Relaxed crystal structures

CrFe2B4 (Immm), relaxed in r2SCAN:
{"group": "Immm", "cell": {"a": 2.989, "b": 2.954, "c": 12.474}, "sites": [["Cr", "2a", 0, 0, 0], ["Fe", "4j", 0.5, 0, 0.3157], ["B", "4i", 0, 0, 0.4317], ["B", "4j", 0.5, 0, 0.1463]]}
